Relaxed structures from a DFT study of the aqueous equilibrium [NbOF3(H2O)2] ⇌ [NbOF3(OH)(H2O)]⁻ + H⁺

They can include metastable forms and fragments. Learned potentials proposed many of the starting structures.

A dissolved species (3 F, 4 H, 1 Nb and 3 O atoms, singlet), relaxed in B3LYP-D4 in a continuum of water:
11
pbc="F F F"
Nb -0.625 -0.393 -0.686
F -2.522 -0.583 -0.497
F -0.766 1.468 -1.183
F -0.284 -1.846 0.542
O -0.319 -1.146 -2.203
O -0.565 0.712 1.407
O 1.539 0.051 -0.497
H -0.155 0.308 2.189
H 2.181 -0.556 -0.904
H 1.901 0.32 0.365
H -0.385 1.665 1.467

A dissolved species (3 F, 6 H, 1 Nb and 4 O atoms, singlet), relaxed in B3LYP-D4 in a continuum of water:
14
pbc="F F F"
Nb 0.269 0.01 -0.695
F -1.598 -0.297 -0.153
F 1.931 -0.995 -0.451
F 1.558 1.477 -0.508
O 0.114 0.005 -2.411
O 0.378 -0.009 1.689
O -0.18 -2.254 -0.643
O -0.844 2.014 -0.53
H -0.365 0.326 2.216
H 1.184 0.289 2.141
H 0.538 -2.805 -0.29
H -0.988 -2.495 -0.16
H -1.677 1.982 -0.032
H -0.321 2.751 -0.173

A dissolved species (3 F, 2 H, 1 Nb and 2 O atoms, singlet), relaxed in B3LYP-D4 in a continuum of water:
8
pbc="F F F"
Nb 0.3 0.02 -0.728
F 0.628 -1.818 -0.3
F 0.652 1.816 -0.157
F 1.642 0.062 -2.08
O -1.182 0.06 -1.578
O -0.388 -0.047 1.364
H -0.854 -0.829 1.707
H -0.799 0.736 1.771

A dissolved species (3 F, 4 H, 1 Nb and 3 O atoms, singlet), relaxed in B3LYP-D4 in a continuum of water:
11
pbc="F F F"
Nb -0.872 -0.553 0.221
F -1.494 1.254 -0.019
F 0.545 -1.858 0.238
F -1.872 -1.335 -1.206
O 0.522 0.219 -1.59
O 0.661 0.544 1.427
O -1.796 -1.042 1.587
H 1.424 -0.13 -1.681
H 0.592 1.172 -1.762
H 0.714 1.513 1.352
H 1.577 0.217 1.432

A dissolved species with 12 outer waters (3 F, 28 H, 1 Nb and 15 O atoms, singlet), relaxed in B3LYP-D4 in a continuum of water:
47
pbc="F F F"
Nb -2.427 -0.411 0.321
F -3.078 1.396 0.156
F -1.387 -2.003 -0.097
F -4.026 -1.151 -0.447
O -1.833 -0.014 -1.954
O -0.546 0.529 0.547
O -2.672 -0.711 2.014
H -0.973 -0.455 -2.184
H -1.675 0.956 -2.129
H -0.394 1.501 0.328
H 0.327 0.074 0.307
O 1.83 -2.206 1.942
H 1.402 -2.927 1.42
H 1.106 -1.832 2.49
O 1.326 -3.841 -2.284
H 1.092 -2.893 -2.424
H 2.285 -3.884 -2.417
O 1.287 1.366 3.216
H 1.804 1.212 2.41
H 0.725 0.561 3.306
O 0.12 3.004 0.022
H 1.085 2.817 -0.025
H -0.025 3.384 0.926
O -1.373 2.617 -2.289
H -0.833 2.86 -1.503
H -0.827 2.846 -3.056
O -0.219 -0.953 3.438
H -0.392 -1.272 4.337
H -1.098 -0.896 3.005
O 1.766 -0.439 -0.08
H 2.294 0.38 0.048
H 1.943 -1.06 0.678
O 2.793 2.144 0.063
H 3.384 2.394 -0.665
H 3.246 2.45 0.865
O 0.617 -1.151 -2.454
H 1.112 -0.867 -1.645
H 1.059 -0.71 -3.195
O -0.221 3.59 2.649
H 0.216 4.359 3.043
H 0.323 2.809 2.925
O 0.463 -4.021 0.353
H -0.29 -3.408 0.263
H 0.85 -4.033 -0.554
O -3.742 -0.87 -3.814
H -3.062 -0.568 -3.171
H -3.36 -0.674 -4.682

A dissolved species with 12 outer waters (3 F, 28 H, 1 Nb and 15 O atoms, singlet), relaxed in B3LYP-D4 in a continuum of water:
47
pbc="F F F"
Nb -1.354 -1.417 -0.298
F -1.759 0.428 -0.68
F -0.339 -3.063 -0.318
F -2.662 -2.128 -1.511
O -0.12 -0.991 -2.269
O 0.488 -0.672 0.571
O -2.179 -1.541 1.224
H 0.635 -1.613 -2.462
H 0.274 -0.079 -2.261
H 0.63 0.329 0.634
H 1.359 -1.063 0.247
O 0.868 1.898 0.583
H 1.638 2.216 1.079
H 0.059 2.35 0.978
O -0.222 0.153 4.708
H 0.178 -0.59 4.199
H 0.46 0.842 4.722
O 2.817 -3.364 2.05
H 3.592 -3.301 2.629
H 2.091 -2.906 2.536
O 1.963 -2.65 -2.599
H 2.597 -2.379 -3.281
H 2.385 -2.41 -1.74
O 0.804 1.556 -2.134
H 0.923 1.758 -1.173
H 1.642 1.789 -2.563
O -1.322 2.948 1.592
H -1.906 3.159 0.824
H -1.732 2.17 2.045
O 2.775 -1.778 -0.126
H 3.522 -1.159 -0.113
H 2.909 -2.386 0.652
O -2.289 0.751 2.94
H -2.292 -0.034 2.355
H -1.571 0.569 3.591
O 0.663 -1.936 3.087
H 0.518 -1.467 2.235
H -0.08 -2.556 3.153
O -1.472 2.926 -2.899
H -1.211 3.701 -3.42
H -0.626 2.473 -2.669
O -2.867 3.549 -0.612
H -3.101 4.488 -0.66
H -2.361 3.366 -1.443
O -1.807 -0.796 -4.513
H -1.305 -0.267 -5.151
H -1.211 -0.873 -3.735

A dissolved species with 12 outer waters (3 F, 30 H, 1 Nb and 16 O atoms, singlet), relaxed in B3LYP-D4 in a continuum of water:
50
pbc="F F F"
Nb -1.104 -1.084 -1.224
F -1.504 0.626 -0.285
F 0.383 -2.375 -1.487
F -1.653 -2.066 -2.847
O 0.188 0.245 -2.622
O 0.593 -0.564 0.198
O -1.995 -2.035 -0.08
H 1.139 -0.029 -2.723
H 0.212 1.208 -2.376
H 0.703 0.401 0.418
H 1.507 -0.911 0.01
O -2.768 0.003 -2.242
H -2.697 1.01 -2.268
H -2.915 -0.309 -3.149
O 0.179 2.799 -1.772
H 0.759 3.482 -2.183
H 0.49 2.671 -0.847
O -2.505 2.626 -2.284
H -2.664 3.016 -3.157
H -1.542 2.772 -2.103
O 3.097 -1.478 -0.256
H 2.926 -2.45 -0.134
H 3.782 -1.231 0.383
O 2.124 -3.988 -0.115
H 1.771 -4.107 0.8
H 1.386 -3.583 -0.615
O -0.484 -1.934 2.365
H -1.248 -2.202 1.819
H 0.035 -1.404 1.717
O -1.491 2.046 2.043
H -1.709 1.518 1.248
H -1.47 1.386 2.775
O 1.074 -4.224 2.441
H 1.747 -4.117 3.131
H 0.52 -3.408 2.495
O 1.723 4.704 -3.027
H 1.899 5.483 -2.477
H 2.603 4.38 -3.277
O 0.908 2.065 0.799
H 0.127 2.188 1.4
H 1.69 2.342 1.299
O 2.77 -0.528 -2.826
H 3.002 -0.849 -1.923
H 3.38 0.205 -3
O -1.453 0.047 3.978
H -0.867 0.161 4.743
H -1.072 -0.706 3.457
O -4.148 -0.338 4.523
H -4.244 -1.223 4.904
H -3.182 -0.241 4.359

A dissolved species with 12 outer waters (3 F, 30 H, 1 Nb and 16 O atoms, singlet), relaxed in B3LYP-D4 in a continuum of water:
50
pbc="F F F"
Nb -0.04 -0.833 -0.4
F -0.762 0.911 0.09
F 1.683 -1.76 -0.377
F -0.332 -2.284 -1.697
O 1.103 0.458 -1.937
O 1.333 0.245 1.048
O -0.857 -1.64 0.938
H 2.096 0.461 -1.825
H 0.81 1.416 -1.934
H 1.176 1.218 1.089
H 2.312 0.083 1.032
O -1.716 -0.285 -1.764
H -2.12 0.596 -1.577
H -2.445 -0.961 -1.888
O 3.533 -2.666 2.314
H 3.738 -3.445 1.775
H 2.558 -2.716 2.478
O 0.701 2.981 1.048
H 1.091 3.679 1.595
H -0.262 2.972 1.265
O -3.09 -3.219 0.524
H -2.299 -2.679 0.75
H -3.742 -3.006 1.209
O 0.238 2.99 -1.76
H 0.478 3.107 -0.814
H -0.732 2.843 -1.732
O -3.605 -2.141 -1.938
H -4.499 -1.767 -1.963
H -3.519 -2.557 -1.042
O 0.832 -2.803 2.863
H 0.651 -2.335 3.692
H 0.23 -2.388 2.206
O -2.408 0.234 2.478
H -2.137 0.132 3.403
H -1.853 -0.406 1.982
O -2.087 2.804 1.437
H -2.61 3.394 2
H -2.192 1.9 1.825
O 3.759 0.355 -1.614
H 3.918 0.113 -0.672
H 4.215 1.201 -1.739
O 3.98 -0.31 1.073
H 3.895 -1.199 1.515
H 4.525 0.232 1.663
O -2.525 2.36 -1.33
H -3.311 2.831 -1.643
H -2.467 2.539 -0.362
O 0.713 -0.541 -4.538
H 0.842 -0.183 -3.632
H 1.199 0.069 -5.111

A dissolved species (3 F, 3 H, 1 Nb and 3 O atoms, charge -1, singlet), relaxed in B3LYP-D4 in a continuum of water:
10
pbc="F F F"
Nb -0.347 -0.385 0.781
F 0.931 0.737 1.789
F 1.168 -1.625 0.604
F -1.396 1.272 0.61
O -1.237 -1.173 2.052
O -1.231 -1.158 -0.786
O 0.95 0.716 -1.028
H -0.952 -0.945 -1.69
H 1.671 1.279 -0.701
H 0.444 1.283 -1.632

A dissolved species (3 F, 1 H, 1 Nb and 2 O atoms, charge -1, singlet), relaxed in B3LYP-D4 in a continuum of water:
7
pbc="F F F"
Nb 0.329 0.153 0.082
F -0.154 -0.324 1.921
F 0.769 -0.287 -1.777
F 1.934 -0.904 0.474
O 0.755 1.826 0.202
O -1.56 0.175 -0.386
H -2.073 -0.638 -0.516

A dissolved species (3 F, 3 H, 1 Nb and 3 O atoms, charge -1, singlet), relaxed in B3LYP-D4 in a continuum of water:
10
pbc="F F F"
Nb -0.058 -0.849 -0.385
F 1.459 -0.309 -1.533
F 1.313 -1.139 0.995
F -1.159 0.168 -1.656
O -0.333 -2.478 -0.926
O -1.457 -0.725 0.985
O 0.311 1.485 0.397
H -1.579 0.102 1.476
H 1.091 1.608 0.961
H 0.412 2.138 -0.314

A dissolved species (3 F, 1 H, 1 Nb and 2 O atoms, charge -1, singlet), relaxed in B3LYP-D4 in a continuum of water:
7
pbc="F F F"
Nb 0.22 -0.184 -0.186
F 1.476 -0.326 -1.691
F -1.127 -0.192 -1.615
F 1.814 0.405 0.794
O -0.058 -1.739 0.515
O -0.827 1.15 0.767
H -1.498 0.888 1.418

A dissolved species (3 F, 1 H, 1 Nb and 2 O atoms, charge -1, singlet), relaxed in B3LYP-D4 in a continuum of water:
7
pbc="F F F"
Nb -0.277 0.197 0.026
F -1.317 1.728 -0.629
F 0.763 1.593 0.934
F -1.177 -0.743 -1.445
O 1.373 -0.737 -0.403
O -1.041 -0.55 1.385
H 1.677 -1.488 0.132

A dissolved species (3 F, 3 H, 1 Nb and 3 O atoms, charge -1, singlet), relaxed in B3LYP-D4 in a continuum of water:
10
pbc="F F F"
Nb -0.055 -0.124 0.406
F -1.007 0.564 1.989
F -0.112 -1.886 1.269
F 1.632 0.081 1.431
O 0.321 1.644 -0.28
O 0.801 -1.034 -1.082
O -1.818 -0.222 -0.41
H 1.137 2.144 -0.127
H 1.071 -0.584 -1.898
H -1.969 -0.583 -1.297

A dissolved species with 12 outer waters (3 F, 27 H, 1 Nb and 15 O atoms, charge -1, singlet), relaxed in B3LYP-D4 in a continuum of water:
46
pbc="F F F"
Nb 1.028 -0.354 -0.97
F 2.829 -0.608 -1.701
F 1.988 -0.309 0.779
F 0.406 0.099 -2.765
O 0.502 -2.026 -0.942
O -0.513 0.479 -0.079
O 1.785 1.899 -1.081
H -0.448 1.118 0.677
H 1.923 2.36 -0.21
H 1.228 2.524 -1.607
O -2.289 -5.137 -0.817
H -3.187 -4.944 -1.127
H -2.071 -4.399 -0.195
O 3.989 1.18 1.952
H 3.373 0.539 1.542
H 4.061 0.896 2.876
O -0.265 1.962 2.182
H 0.005 1.174 2.725
H -1.033 2.355 2.625
O -0.774 -2.546 3.385
H -1.019 -2.763 2.451
H -1.62 -2.418 3.84
O -2.913 -0.771 0.341
H -3.294 -0.382 1.143
H -2.069 -0.276 0.193
O -1.452 -3.045 0.765
H -0.693 -2.761 0.207
H -2.093 -2.299 0.656
O 2.101 3.136 1.316
H 1.266 2.815 1.724
H 2.802 2.548 1.679
O 0.153 3.597 -2.5
H 0.145 4.532 -2.25
H -0.717 3.22 -2.206
O -0.316 -4.159 -2.611
H -1.026 -4.557 -2.062
H 0.005 -3.411 -2.066
O -2.022 2.199 -1.688
H -1.527 1.558 -1.126
H -2.646 2.63 -1.086
O 0.777 -0.267 3.278
H 1.272 -0.393 2.446
H 0.191 -1.061 3.339
O 0.816 2.055 -4.742
H 0.613 2.76 -4.092
H 0.731 1.249 -4.2

A dissolved species with 12 outer waters (3 F, 27 H, 1 Nb and 15 O atoms, charge -1, singlet), relaxed in B3LYP-D4 in a continuum of water:
46
pbc="F F F"
Nb -0.38 -0.896 -0.989
F 1.389 -1.366 -1.709
F 0.451 -1.3 0.763
F -0.821 -0.086 -2.703
O -1.194 -2.448 -1.214
O -1.76 0.109 -0.065
O 0.798 1.148 -0.704
H -1.759 0.453 0.863
H 1.758 1.191 -0.962
H 0.36 1.968 -1.07
O -2.634 -3.221 1.052
H -2.152 -2.966 0.231
H -3.562 -3.013 0.866
O -0.461 3.383 -1.5
H -1.392 3.055 -1.502
H -0.377 3.896 -0.662
O 0.637 2.085 1.919
H 0.721 1.737 1
H -0.206 1.689 2.238
O -0.157 4.567 1.01
H 0.175 3.734 1.428
H 0.575 5.198 1.084
O -1.738 0.824 2.554
H -1.784 -0.11 2.893
H -2.531 1.273 2.881
O -0.16 -4.647 -2.444
H -0.906 -5.193 -2.735
H -0.575 -3.876 -1.982
O -2.971 2.215 -1.331
H -3.329 1.92 -2.182
H -2.594 1.4 -0.916
O 1.189 -3.463 -4.563
H 1.127 -4.067 -5.317
H 0.697 -3.918 -3.838
O -1.758 -1.782 3.236
H -2.087 -2.295 2.455
H -2.332 -2.045 3.971
O 3.43 1.25 -1.28
H 3.737 2.168 -1.318
H 3.845 0.872 -0.461
O 2.2 -0.175 2.534
H 1.769 0.707 2.499
H 1.622 -0.707 1.949
O 4.427 0.091 0.977
H 5.067 0.633 1.463
H 3.645 0.006 1.584
